Relaxed point defects in Lu2ZrO5 (Cmcm)

Each is one defect in a periodic cell, named by the atoms that it adds and removes. Nearby atoms may have rearranged, and its site needn't be the most stable one. Unless it was free, the lattice is the bulk crystal's, which may come from another functional.

O in place of one Lu atom (Lu19O51Zr10, charge +1), loosely relaxed in r2SCAN:
80
Lattice="0 0 -10.7724 0 10.9372 0 10.1484 5.4686 0" pbc="T T T"
O 0.003 0.942 -10.359
Lu 2.033 7.014 -10.075
Lu 6.104 6.995 -10.076
Lu 4.044 12.464 -10.076
Lu 8.116 12.492 -10.076
O 2.054 2.317 -9.887
O 4.054 7.71 -9.885
O 8.091 7.792 -9.881
O 0.001 7.914 -9.897
O 6.092 13.179 -9.884
O 0.021 10.659 -9.722
O 6.094 4.937 -9.5
O 1.952 4.972 -9.469
O 4.06 10.406 -9.499
O 8.198 10.447 -9.466
O 4.059 2.761 -8.08
Zr 1.957 3.463 -8.087
Zr 6.057 3.497 -8.08
O 6.086 8.23 -8.079
O 2.01 8.273 -8.076
Zr 8.192 8.931 -8.09
Zr 4.091 8.964 -8.08
O 8.139 13.745 -8.076
Zr 0.002 8.922 -7.962
O 0.001 2.916 -7.85
O 2.116 4.928 -6.659
O 6.097 4.931 -6.666
O 0 10.419 -6.664
O 4.049 10.399 -6.665
O 8.038 10.4 -6.658
O 0.002 7.706 -6.335
O 4.058 7.711 -6.286
O 6.091 13.18 -6.287
O 2.035 2.221 -6.244
O 8.109 7.693 -6.245
Lu 2.066 6.965 -6.087
Lu 6.085 6.984 -6.084
Lu 8.087 12.441 -6.087
Lu 4.064 12.452 -6.085
Lu 10.145 7.008 -6.045
Lu 2.076 3.929 -4.71
Lu 6.1 3.939 -4.699
Lu -0.001 9.413 -4.656
Lu 4.046 9.406 -4.698
Lu 8.075 9.4 -4.711
O 0.001 3.229 -4.473
O 4.083 3.21 -4.498
O 2.014 8.669 -4.509
O 6.066 8.682 -4.499
O 8.132 14.139 -4.507
O 2.034 5.979 -4.116
O 6.073 5.988 -4.11
O 4.069 11.455 -4.111
O 8.112 11.451 -4.116
O -0.001 0.484 -3.926
O 2.054 2.671 -2.711
Zr 2.065 7.404 -2.703
Zr 6.088 7.435 -2.694
Zr 10.145 7.618 -2.716
O 0 8.12 -2.705
O 4.054 8.136 -2.697
O 8.09 8.142 -2.712
Zr 4.06 12.9 -2.693
Zr 8.083 12.874 -2.701
O 6.092 13.605 -2.697
O 2.069 6.007 -1.254
O 6.112 5.994 -1.273
O 4.034 11.46 -1.274
O 8.075 11.478 -1.251
O 10.146 8.921 -1.158
O 0.001 0.629 -0.981
O 4.053 3.22 -0.897
O 2.033 8.701 -0.911
O 6.093 8.689 -0.898
O 8.114 14.172 -0.912
Lu 0 9.319 -0.819
Lu 1.999 3.931 -0.655
Lu 6.071 3.942 -0.696
Lu 4.075 9.408 -0.697
Lu 8.146 9.402 -0.653

O in place of one Lu atom (Lu19O51Zr10, charge -1), loosely relaxed in r2SCAN:
80
Lattice="0 0 -10.7724 0 10.9372 0 10.1484 5.4686 0" pbc="T T T"
Lu 2.011 6.968 -10.094
Lu 6.11 7.015 -10.08
Lu 4.048 12.394 -10.053
Lu 8.13 12.524 -10.094
O 4.027 7.678 -9.892
O 0.011 7.859 -9.876
O 6.075 13.162 -9.882
O 8.031 7.854 -9.84
O 1.87 1.769 -9.574
O 2.018 4.838 -9.58
O 6.107 4.939 -9.504
O 4.197 10.36 -9.507
O 0.748 10.479 -9.536
O 8.231 10.506 -9.493
O 0.589 0.983 -9.369
O 4.04 2.781 -8.135
Zr 6.062 3.505 -8.092
O 2.035 8.17 -8.058
O 6.017 8.233 -8.055
Zr 4.068 8.939 -8.076
Zr 8.144 8.997 -8.134
O 8.128 13.79 -8.088
Zr 1.964 3.537 -8.031
Zr 0.05 8.924 -8.019
O 10.143 8.645 -7.834
O 6.05 4.942 -6.67
O 2.154 4.962 -6.651
O 3.981 10.401 -6.673
O 7.915 10.45 -6.654
O 10.09 15.889 -6.742
O 2.041 2.252 -6.275
O 8.083 7.729 -6.311
O 6.07 13.196 -6.295
O 10.141 13.196 -6.311
Lu 10.124 7.047 -6.177
O 4.036 7.716 -6.242
Lu 2.031 6.996 -6.053
Lu 6.076 7.007 -6.088
Lu 4.046 12.458 -6.098
Lu 8.083 12.474 -6.088
Lu 2.014 3.922 -4.682
Lu 6.065 3.953 -4.697
Lu 4.039 9.409 -4.695
Lu 8.089 9.427 -4.719
Lu 10.113 14.952 -4.68
O 10.126 8.738 -4.559
O 4.058 3.208 -4.497
O 1.99 8.707 -4.499
O 6.057 8.695 -4.5
O 8.1 14.186 -4.501
O 10.111 6.065 -4.272
O 2.003 5.991 -4.102
O 6.054 5.993 -4.12
O 4.08 11.462 -4.122
O 8.137 11.499 -4.112
O 2.057 2.655 -2.742
Zr 6.085 7.439 -2.698
Zr 10.102 7.448 -2.703
Zr 2.007 7.456 -2.705
O 4.025 8.146 -2.715
O 8.061 8.112 -2.738
Zr 4.039 12.883 -2.69
Zr 8.107 12.926 -2.676
O 6.063 13.623 -2.674
O 10.134 13.654 -2.685
O 0.008 0.429 -1.569
O 2.018 5.985 -1.3
O 6.018 5.985 -1.281
O 4.035 11.434 -1.276
O 8.071 11.502 -1.27
O 10.13 8.895 -1.182
O 2.026 8.644 -0.901
O 6.075 8.688 -0.922
O 8.116 14.23 -0.887
O 3.99 3.156 -0.824
Lu 1.948 3.947 -0.791
Lu 6.045 3.939 -0.694
Lu 4.057 9.378 -0.701
Lu 0.034 9.503 -0.749
Lu 8.156 9.384 -0.649

O in place of one Lu atom (Lu19O51Zr10, charge -3), loosely relaxed in r2SCAN:
80
Lattice="0 0 -10.7724 0 10.9372 0 10.1484 5.4686 0" pbc="T T T"
Lu 2.014 6.985 -10.086
Lu 6.112 7.009 -10.084
Lu 8.09 12.466 -10.093
O 1.918 2.285 -10.002
Lu 3.996 12.44 -10.027
O 4.049 7.709 -9.903
O 8.038 7.82 -9.866
O 10.133 13.068 -9.876
O 6.041 13.178 -9.892
O 2.012 4.932 -9.537
O 6.079 4.945 -9.504
O 4.243 10.372 -9.516
O 8.157 10.452 -9.497
O 9.939 15.757 -9.49
O 2.041 1.366 -8.841
O 4.099 2.865 -8.074
Zr 1.954 3.457 -8.101
Zr 6.08 3.505 -8.089
O 6.018 8.207 -8.056
O 2.026 8.251 -8.098
Zr 8.145 8.941 -8.143
Zr 4.056 8.952 -8.093
O 8.078 13.68 -8.076
Zr 10.108 14.443 -8.134
O 10.122 8.577 -7.862
O 2.111 4.941 -6.673
O 6.107 4.944 -6.661
O 0.004 10.366 -6.665
O 4.015 10.414 -6.678
O 7.933 10.407 -6.663
O 4.021 7.722 -6.261
O 8.082 7.684 -6.306
O 6.069 13.195 -6.263
O 2.037 2.262 -6.216
Lu 10.144 6.995 -6.196
O 10.117 13.135 -6.24
Lu 1.994 6.986 -6.093
Lu 6.062 7.001 -6.094
Lu 8.09 12.442 -6.086
Lu 4.037 12.477 -6.104
Lu 2.004 3.935 -4.707
Lu 6.07 3.936 -4.693
Lu 4.031 9.412 -4.707
Lu 8.096 9.386 -4.73
Lu 10.111 14.913 -4.694
O 10.124 8.731 -4.559
O 4.054 3.225 -4.492
O 1.998 8.72 -4.489
O 6.05 8.684 -4.51
O 8.091 14.163 -4.481
O 10.087 6.054 -4.266
O 2.008 6.013 -4.115
O 6.012 5.986 -4.119
O 8.101 11.448 -4.109
O 4.081 11.465 -4.122
O 2.055 2.646 -2.743
Zr 6.065 7.437 -2.701
Zr 10.121 7.436 -2.708
Zr 1.987 7.463 -2.695
O 8.048 8.08 -2.74
O 4.021 8.171 -2.709
Zr 4.031 12.904 -2.686
Zr 8.104 12.89 -2.681
O 6.066 13.616 -2.69
O 10.12 13.558 -2.699
O 0.03 0.42 -1.584
O 2.088 6.002 -1.299
O 6.038 5.983 -1.288
O 10.126 8.981 -1.264
O 3.995 11.462 -1.261
O 7.995 11.454 -1.276
O 4.024 3.217 -0.894
O 1.994 8.703 -0.884
O 6.062 8.687 -0.938
O 8.096 14.169 -0.907
Lu 6.057 3.93 -0.69
Lu 1.958 3.956 -0.732
Lu 4.045 9.4 -0.702
Lu 8.146 9.354 -0.657
Lu 10.108 14.994 -0.643

O in place of one Lu atom (Lu19O51Zr10, charge -5), loosely relaxed in r2SCAN:
80
Lattice="0 0 -10.7724 0 10.9372 0 10.1484 5.4686 0" pbc="T T T"
Lu 2.009 6.998 -10.051
Lu 8.17 12.489 -10.055
Lu 6.115 7.039 -10.041
Lu 4.067 12.503 -10.025
O 2.118 2.324 -9.809
O 4.058 7.731 -9.832
O 8.033 7.845 -9.772
O 6.118 13.218 -9.84
O 0.014 7.552 -9.682
O 1.985 4.955 -9.452
O 0.151 10.281 -9.496
O 8.173 10.47 -9.466
O 6.112 4.966 -9.448
O 4.071 10.432 -9.443
Zr 1.982 3.47 -8.082
Zr 0.063 9.021 -8.058
Zr 8.16 8.988 -8.092
O 4.133 2.777 -8
Zr 6.124 3.513 -8.031
O 2.076 8.247 -8.019
O 6.018 8.265 -8.013
Zr 4.05 8.97 -8.032
O 8.122 13.797 -8.014
O 0.001 3.075 -7.82
O 2.177 4.918 -6.595
O 6.13 4.965 -6.612
O 4.05 10.431 -6.614
O 7.988 10.456 -6.613
O 0.223 10.384 -6.521
O 8.06 7.747 -6.312
O 2.053 2.195 -6.227
O 0.019 7.642 -6.24
O 4.039 7.727 -6.219
O 6.133 13.22 -6.205
Lu 10.094 7.025 -6.115
Lu 2.009 6.974 -6.006
Lu 6.071 7.028 -6.036
Lu 4.093 12.493 -6.037
Lu 8.173 12.483 -6.015
Lu 8.138 9.377 -4.652
Lu 2.019 3.894 -4.621
Lu 6.147 3.965 -4.628
Lu 4.028 9.418 -4.642
O 0.012 3.201 -4.517
O 4.114 3.231 -4.465
O 2.032 8.65 -4.451
O 6.046 8.701 -4.499
Lu 0.045 9.63 -4.405
O 8.176 14.183 -4.407
O 9.36 6.137 -4.308
O 5.995 6.013 -4.066
O 4.17 11.471 -4.074
O 8.131 11.451 -4.061
O 2.026 5.966 -4.034
O 2.138 2.617 -2.681
O 7.959 8.265 -2.701
Zr 10.042 7.05 -2.586
Zr 2.002 7.445 -2.613
Zr 6.08 7.475 -2.639
O 4.042 8.211 -2.645
O 0.975 10.752 -2.588
Zr 4.07 12.917 -2.64
Zr 8.159 12.878 -2.623
O 10.146 13.488 -2.645
O 6.132 13.655 -2.645
O 9 6.072 -1.272
O 0.022 3.291 -1.21
O 2.064 5.96 -1.232
O 5.893 6.019 -1.232
O 8.098 11.431 -1.227
O 4.139 11.472 -1.213
O 4.108 3.241 -0.855
O 2.006 8.659 -0.814
O 6.061 8.711 -0.836
O 8.177 14.152 -0.848
Lu 10.115 15.259 -0.797
Lu 6.141 3.98 -0.662
Lu 1.963 3.84 -0.647
Lu 8.217 9.298 -0.644
Lu 4.025 9.414 -0.642

O in place of one Lu atom (Lu19O51Zr10, charge -2, atomic moments summing to 0.8 μB), loosely relaxed in r2SCAN:
80
Lattice="0 0 -10.7724 0 10.9372 0 10.1484 5.4686 0" pbc="T T T"
Lu 2.027 7.035 -10.107
Lu 6.115 7.028 -10.079
Lu 4.039 12.496 -10.077
Lu 8.125 12.506 -10.107
O 2.116 2.381 -9.854
O 4.052 7.735 -9.9
O 0.001 7.83 -9.877
O 8.038 7.849 -9.855
O 6.099 13.204 -9.901
O 1.921 5.026 -9.497
O 6.106 4.952 -9.494
O 4.039 10.419 -9.495
O 8.221 10.495 -9.497
O 10.086 15.88 -9.427
O 0.013 0.8 -9.081
O 4.128 2.785 -8.061
Zr 1.981 3.514 -8.142
Zr 6.082 3.494 -8.08
O 2.03 8.205 -8.053
O 6.022 8.251 -8.063
Zr 4.068 8.964 -8.08
Zr 8.17 8.981 -8.142
O 8.118 13.667 -8.05
Zr -0.001 8.79 -7.959
O 0.001 3.193 -7.829
O 2.255 4.942 -6.651
O 6.129 4.938 -6.665
O 0.013 10.302 -6.688
O 4.03 10.409 -6.667
O 7.898 10.409 -6.651
Lu -0.001 1.508 -6.256
O 2.047 2.216 -6.333
O 0 7.605 -6.253
O 4.052 7.725 -6.257
O 8.099 7.683 -6.334
O 6.095 13.193 -6.256
Lu 2.071 6.95 -6.052
Lu 6.085 6.999 -6.098
Lu 8.077 12.417 -6.052
Lu 4.061 12.47 -6.098
Lu 2.029 3.904 -4.731
Lu 6.1 3.944 -4.693
Lu 4.051 9.414 -4.694
Lu 8.12 9.372 -4.731
O 0.001 3.234 -4.589
Lu 10.146 14.926 -4.65
O 4.079 3.216 -4.511
O 2.017 8.692 -4.492
O 6.071 8.683 -4.51
O 8.132 14.158 -4.493
O 10.124 6.053 -4.296
O 2.009 5.971 -4.093
O 6.047 5.992 -4.118
O 8.139 11.438 -4.092
O 4.092 11.462 -4.119
Zr 0.003 1.979 -2.726
O 2.073 2.631 -2.749
Zr 2.036 7.425 -2.685
Zr 6.094 7.447 -2.7
O 0.001 8.139 -2.674
O 8.076 8.094 -2.747
O 4.042 8.157 -2.705
Zr 4.054 12.916 -2.7
Zr 8.114 12.896 -2.686
O 6.105 13.623 -2.704
O 0.037 0.428 -1.576
O 2.098 6.009 -1.268
O 6.072 6.007 -1.278
O 10.147 8.952 -1.262
O 4.08 11.476 -1.277
O 8.051 11.481 -1.267
O 4.063 3.243 -0.93
O 2.023 8.73 -0.91
O 6.084 8.713 -0.931
O 8.124 14.201 -0.915
Lu 10.147 14.963 -0.768
Lu 1.966 3.901 -0.657
Lu 6.08 3.96 -0.702
Lu 4.067 9.427 -0.702
Lu 8.178 9.372 -0.659

O in place of one Lu atom (Lu19O51Zr10, charge -4, atomic moments summing to 0.9 μB), relaxed in r2SCAN:
80
Lattice="0 0 -10.7724 0 10.9372 0 10.1484 5.4686 0" pbc="T T T"
Lu 2.011 6.995 -10.045
Lu 6.109 7.029 -10.032
Lu 4.058 12.492 -10.021
Lu 8.156 12.487 -10.047
O 2.112 2.33 -9.806
O 0.01 7.653 -9.788
O 4.057 7.728 -9.838
O 8.042 7.825 -9.797
O 6.106 13.21 -9.838
O 1.954 4.959 -9.452
O 8.194 10.464 -9.464
O 6.096 4.957 -9.446
O 0.116 10.345 -9.439
O 4.067 10.424 -9.443
Zr 1.979 3.473 -8.083
Zr 8.159 8.977 -8.098
O 4.124 2.777 -8
Zr 6.114 3.505 -8.029
O 2.059 8.235 -8.025
O 6.02 8.258 -8.016
Zr 0.048 9.026 -8.041
Zr 4.049 8.966 -8.032
O 8.124 13.776 -8.021
O 10.146 8.545 -7.834
O 2.163 4.938 -6.604
O 6.131 4.958 -6.612
O 4.051 10.424 -6.615
O 7.999 10.449 -6.621
O 0.197 10.377 -6.52
O 8.066 7.742 -6.308
O 2.047 2.205 -6.232
Lu 10.103 7.015 -6.157
O 0.011 7.663 -6.217
O 4.037 7.733 -6.209
O 6.125 13.213 -6.203
Lu 2.007 6.99 -6.005
Lu 6.07 7.022 -6.041
Lu 4.087 12.485 -6.044
Lu 8.162 12.478 -6.014
Lu 2.03 3.913 -4.655
Lu 8.13 9.391 -4.67
Lu 6.131 3.956 -4.63
Lu 4.035 9.412 -4.642
O 0.015 3.221 -4.486
O 4.097 3.229 -4.457
O 6.063 8.7 -4.482
O 2.019 8.694 -4.417
Lu 0.013 9.618 -4.41
O 8.165 14.188 -4.4
O 9.48 6.168 -4.316
O 6.002 6.008 -4.068
O 4.125 11.466 -4.073
O 8.126 11.455 -4.059
O 2.035 5.977 -4.042
O 2.09 2.58 -2.704
Zr 10.112 7.251 -2.677
O 8.019 8.207 -2.699
Zr 2.011 7.43 -2.612
Zr 6.093 7.462 -2.646
O 4.052 8.188 -2.646
Zr 4.067 12.908 -2.643
Zr 8.149 12.879 -2.616
O 10.147 13.475 -2.622
O 6.116 13.64 -2.645
O 0.861 10.781 -2.428
O 9.157 5.964 -1.423
O 0.011 3.329 -1.211
O 2.09 5.959 -1.227
O 5.991 6.01 -1.231
O 8.066 11.437 -1.221
O 4.122 11.47 -1.219
O 4.08 3.236 -0.871
O 6.073 8.705 -0.853
O 2.025 8.662 -0.815
O 8.155 14.158 -0.837
Lu 6.116 3.959 -0.655
Lu 0.008 9.654 -0.664
Lu 1.963 3.851 -0.626
Lu 8.196 9.321 -0.634
Lu 4.044 9.413 -0.644

O in place of one Zr atom (Lu20O51Zr9, charge -2), loosely relaxed in r2SCAN:
80
Lattice="0 0 -10.7724 0 10.9372 0 10.1484 5.4686 0" pbc="T T T"
O -0.001 7.608 -10.151
Lu 0.001 1.598 -10.083
Lu 6.111 6.972 -10.095
Lu 4.038 12.439 -10.096
Lu 2.007 7.035 -10.024
O 4.127 7.725 -9.975
Lu 8.14 12.501 -10.026
O 6.021 13.194 -9.977
O 2.025 2.272 -9.897
O 8.126 7.739 -9.898
O 2.035 4.941 -9.509
O 6.094 4.927 -9.504
O 4.058 10.395 -9.503
O 8.113 10.408 -9.509
O 0.001 10.519 -9.316
O 4.032 2.743 -8.088
O 0 2.83 -8.087
Zr 6.083 3.435 -8.087
Zr 2.047 3.517 -8.087
O 2.306 7.992 -8.086
O 6.118 8.211 -8.087
Zr 4.068 8.904 -8.086
Zr 8.101 8.985 -8.088
O 0.001 9.696 -8.084
O 7.842 13.456 -8.087
O 0.001 10.509 -6.868
O 2.036 4.941 -6.664
O 6.094 4.927 -6.669
O 4.056 10.395 -6.67
O 8.11 10.408 -6.665
O 2.02 2.27 -6.278
O 8.129 7.738 -6.278
O 4.13 7.725 -6.197
O 6.018 13.194 -6.197
Lu 0 1.588 -6.094
Lu 2.012 7.035 -6.148
Lu 6.114 6.973 -6.078
Lu 4.036 12.439 -6.079
Lu 8.136 12.501 -6.148
O -0.001 7.602 -6.017
Lu 10.146 14.8 -4.772
Lu 6.063 3.926 -4.702
Lu 2.022 3.978 -4.691
Lu 4.085 9.396 -4.703
Lu 8.123 9.447 -4.691
O 4.02 3.235 -4.47
O 2.056 8.733 -4.484
O 6.127 8.705 -4.469
O 10.147 8.698 -4.493
O 8.092 14.199 -4.483
O 0 0.514 -4.192
O 2.084 6.012 -4.106
O 6.107 5.993 -4.113
O 4.041 11.462 -4.113
O 8.066 11.48 -4.106
Zr 0 1.911 -2.703
O 1.997 2.64 -2.702
Zr 6.105 7.437 -2.701
Zr 2.041 7.457 -2.7
O 4.086 8.134 -2.7
O 8.151 8.11 -2.702
O 0 8.175 -2.704
Zr 4.045 12.906 -2.701
Zr 8.109 12.925 -2.7
O 6.063 13.602 -2.701
O 2.087 6.014 -1.294
O 6.108 5.994 -1.288
O 4.039 11.462 -1.289
O 8.064 11.481 -1.295
O 0.001 0.517 -1.214
O 0 3.231 -0.915
O 4.02 3.237 -0.933
O 2.055 8.735 -0.919
O 6.128 8.705 -0.933
O 8.094 14.202 -0.92
Lu 6.064 3.927 -0.699
Lu 2.02 3.979 -0.712
Lu 4.085 9.396 -0.697
Lu 8.126 9.447 -0.711
Lu -0.001 9.336 -0.621

O in place of one Zr atom (Lu20O51Zr9, charge -4), loosely relaxed in r2SCAN:
80
Lattice="0 0 -10.7724 0 10.9372 0 10.1484 5.4686 0" pbc="T T T"
O 10.146 12.965 -10.235
Lu 0.002 1.48 -10.092
Lu 2.008 7.041 -10.061
Lu 6.125 6.974 -10.106
Lu 4.022 12.441 -10.109
Lu 8.136 12.505 -10.068
O 4.139 7.732 -9.99
O 6.003 13.199 -9.998
O 2.019 2.273 -9.906
O 8.129 7.735 -9.901
O 0.068 10.481 -9.628
O 2.05 4.948 -9.515
O 6.067 4.93 -9.517
O 4.092 10.397 -9.516
O 8.095 10.413 -9.52
O 4.035 2.73 -8.102
O 0 2.873 -8.081
Zr 6.087 3.425 -8.104
Zr 2.026 3.51 -8.098
O 2.309 7.964 -8.108
O 6.115 8.205 -8.102
Zr 4.06 8.895 -8.099
Zr 8.122 8.986 -8.096
O 7.83 13.425 -8.122
O 10.085 14.601 -6.825
O 6.084 4.937 -6.691
O 2.099 4.954 -6.693
O 4.055 10.404 -6.688
O 8.063 10.44 -6.7
O 10.043 16.064 -6.722
O 2.027 2.275 -6.284
O 8.121 7.763 -6.278
O 4.139 7.747 -6.217
Lu 8.199 12.549 -6.152
O 6.02 13.219 -6.217
Lu 6.119 6.983 -6.093
Lu 10.143 7.034 -6.057
Lu 1.978 7.054 -6.142
Lu 4.04 12.451 -6.092
O 0.014 7.084 -5.527
Lu 0.002 9.35 -4.759
Lu 6.065 3.939 -4.718
Lu 2.039 4.016 -4.718
Lu 4.084 9.406 -4.717
Lu 8.107 9.498 -4.724
O 4.027 3.232 -4.5
O 2.072 8.748 -4.477
O 6.123 8.707 -4.498
O 10.146 8.782 -4.518
O 8.081 14.224 -4.464
O 0.043 0.561 -4.123
O 2.349 6.016 -4.109
O 6.125 6.007 -4.125
O 4.036 11.473 -4.124
O 7.811 11.501 -4.119
Zr 0 1.987 -2.715
O 2.025 2.702 -2.721
Zr 2.034 7.448 -2.722
Zr 6.109 7.462 -2.716
O 0.004 8.054 -2.723
O 4.11 8.173 -2.71
O 8.125 8.173 -2.725
Zr 4.043 12.931 -2.716
Zr 8.12 12.92 -2.72
O 6.04 13.641 -2.709
O 2.126 6.002 -1.31
O 6.109 6.003 -1.307
O 10.112 6.035 -1.347
O 4.031 11.468 -1.308
O 8.021 11.464 -1.317
O 0.002 3.302 -0.955
O 2.068 8.73 -0.95
O 4.022 3.236 -0.933
O 6.126 8.702 -0.93
O 8.082 14.199 -0.945
Lu 6.068 3.931 -0.715
Lu 2.021 3.978 -0.707
Lu 4.081 9.399 -0.714
Lu 8.127 9.442 -0.708
Lu 0.003 9.393 -0.574

O in place of one Zr atom (Lu20O51Zr9, charge -1, atomic moments summing to 0.9 μB), loosely relaxed in r2SCAN:
80
Lattice="0 0 -10.7724 0 10.9372 0 10.1484 5.4686 0" pbc="T T T"
O -0.001 7.648 -10.157
Lu -0.001 1.634 -10.102
Lu 6.103 6.979 -10.093
Lu 4.046 12.448 -10.094
Lu 2.004 7.044 -10.026
O 4.111 7.728 -9.955
Lu 8.142 12.512 -10.027
O 6.036 13.196 -9.957
O 2.02 2.259 -9.894
O 8.128 7.727 -9.894
O 2.029 4.945 -9.509
O 6.11 4.938 -9.505
O 4.043 10.407 -9.505
O 8.12 10.413 -9.51
O 0.003 10.448 -9.227
O 0.001 2.816 -8.088
O 4.036 2.757 -8.088
Zr 2.056 3.525 -8.087
Zr 6.096 3.457 -8.087
O 2.24 8.087 -8.087
O 6.113 8.226 -8.088
Zr 4.054 8.927 -8.087
Zr 8.093 8.993 -8.087
O 0.004 9.688 -8.087
O 7.906 13.549 -8.087
O 0.002 10.45 -6.952
O 2.028 4.945 -6.665
O 6.111 4.938 -6.67
O 4.041 10.406 -6.669
O 8.12 10.413 -6.665
O 2.02 2.259 -6.281
O 8.129 7.727 -6.28
O 4.111 7.727 -6.219
O 6.037 13.196 -6.217
Lu 0 1.633 -6.075
Lu 2.005 7.045 -6.148
Lu 6.103 6.98 -6.081
Lu 4.046 12.447 -6.081
Lu 8.143 12.513 -6.147
O 0.001 7.649 -6.013
Lu 6.059 3.934 -4.705
Lu 2.03 3.975 -4.693
Lu 0.001 9.284 -4.664
Lu 4.088 9.401 -4.706
Lu 8.117 9.445 -4.692
O 0 3.204 -4.5
O 4.022 3.23 -4.477
O 2.068 8.729 -4.468
O 6.126 8.699 -4.477
O 8.082 14.199 -4.466
O 0.001 0.489 -4.219
O 2.097 6.007 -4.116
O 6.101 5.994 -4.116
O 4.048 11.461 -4.116
O 8.052 11.476 -4.114
Zr -0.001 1.889 -2.701
O 1.98 2.635 -2.701
Zr 2.084 7.434 -2.701
Zr 6.112 7.427 -2.701
O 0 8.142 -2.699
O 4.1 8.127 -2.701
O 8.165 8.105 -2.701
Zr 4.037 12.896 -2.701
Zr 8.065 12.906 -2.7
O 6.048 13.597 -2.701
O 2.095 6.006 -1.286
O 6.102 5.994 -1.286
O 4.047 11.461 -1.286
O 8.05 11.476 -1.286
O -0.001 0.489 -1.184
O 4.022 3.231 -0.927
O 2.067 8.729 -0.934
O 6.125 8.699 -0.926
O 10.147 8.673 -0.904
O 8.082 14.2 -0.935
Lu 6.06 3.935 -0.696
Lu 2.029 3.974 -0.709
Lu 0.001 9.286 -0.73
Lu 4.088 9.402 -0.696
Lu 8.115 9.444 -0.71

O in place of one Zr atom (Lu20O51Zr9, charge -3, atomic moments summing to 0.9 μB), loosely relaxed in r2SCAN:
80
Lattice="0 0 -10.7724 0 10.9372 0 10.1484 5.4686 0" pbc="T T T"
O 10.147 12.971 -10.21
Lu 6.116 6.96 -10.106
Lu 10.138 6.973 -10.107
Lu 4.029 12.429 -10.109
Lu 2.008 7.016 -10.041
O 4.13 7.713 -9.977
Lu 8.138 12.486 -10.04
O 6.016 13.183 -9.981
O 2.019 2.25 -9.906
O 8.123 7.731 -9.914
O 10.021 15.959 -9.56
O 2.04 4.923 -9.521
O 6.055 4.916 -9.515
O 4.063 10.387 -9.513
O 8.102 10.396 -9.515
O 4.034 2.726 -8.1
O 0.001 2.813 -8.093
Zr 6.088 3.423 -8.102
Zr 2.034 3.496 -8.103
O 2.283 7.995 -8.1
O 6.111 8.194 -8.098
Zr 4.056 8.894 -8.1
Zr 8.112 8.957 -8.103
O 7.858 13.457 -8.098
O 9.623 15.889 -6.837
O 2.038 4.946 -6.691
O 6.093 4.916 -6.681
O 4.086 10.384 -6.678
O 8.108 10.399 -6.688
O 0.869 10.449 -6.547
O 2.033 2.287 -6.284
O 8.122 7.725 -6.294
O 4.124 7.72 -6.214
Lu 8.139 12.493 -6.154
O 6.017 13.186 -6.214
Lu 0.015 1.552 -6.101
Lu 2.006 7.035 -6.15
Lu 6.112 6.963 -6.093
Lu 4.034 12.429 -6.094
O 10.145 13.032 -5.971
Lu 6.064 3.917 -4.712
Lu 2.025 3.975 -4.715
Lu 0.004 9.311 -4.723
Lu 4.083 9.386 -4.71
Lu 8.121 9.431 -4.717
O 0.002 3.234 -4.539
O 4.025 3.224 -4.489
O 6.121 8.689 -4.49
O 8.078 14.177 -4.478
O 2.071 8.71 -4.449
O 10.045 5.988 -4.174
O 2.106 6.001 -4.115
O 6.093 5.985 -4.125
O 4.026 11.454 -4.125
O 8.035 11.46 -4.118
O 2.009 2.654 -2.731
Zr 2.03 7.442 -2.693
Zr 6.102 7.434 -2.71
Zr 10.141 7.4 -2.724
O 4.095 8.131 -2.701
O 8.129 8.129 -2.722
Zr 4.04 12.903 -2.712
Zr 8.111 12.906 -2.702
O 6.05 13.598 -2.71
O 10.143 13.563 -2.733
O 0.06 0.522 -1.329
O 2.13 5.985 -1.3
O 6.12 5.98 -1.302
O 4.04 11.447 -1.304
O 8.014 11.46 -1.302
O 10.141 8.723 -0.958
O 4.021 3.218 -0.938
O 2.049 8.716 -0.922
O 6.119 8.688 -0.935
O 8.088 14.184 -0.937
Lu 6.067 3.912 -0.708
Lu 2.016 3.953 -0.718
Lu 4.073 9.38 -0.705
Lu 8.121 9.43 -0.717
Lu 10.134 14.84 -0.539
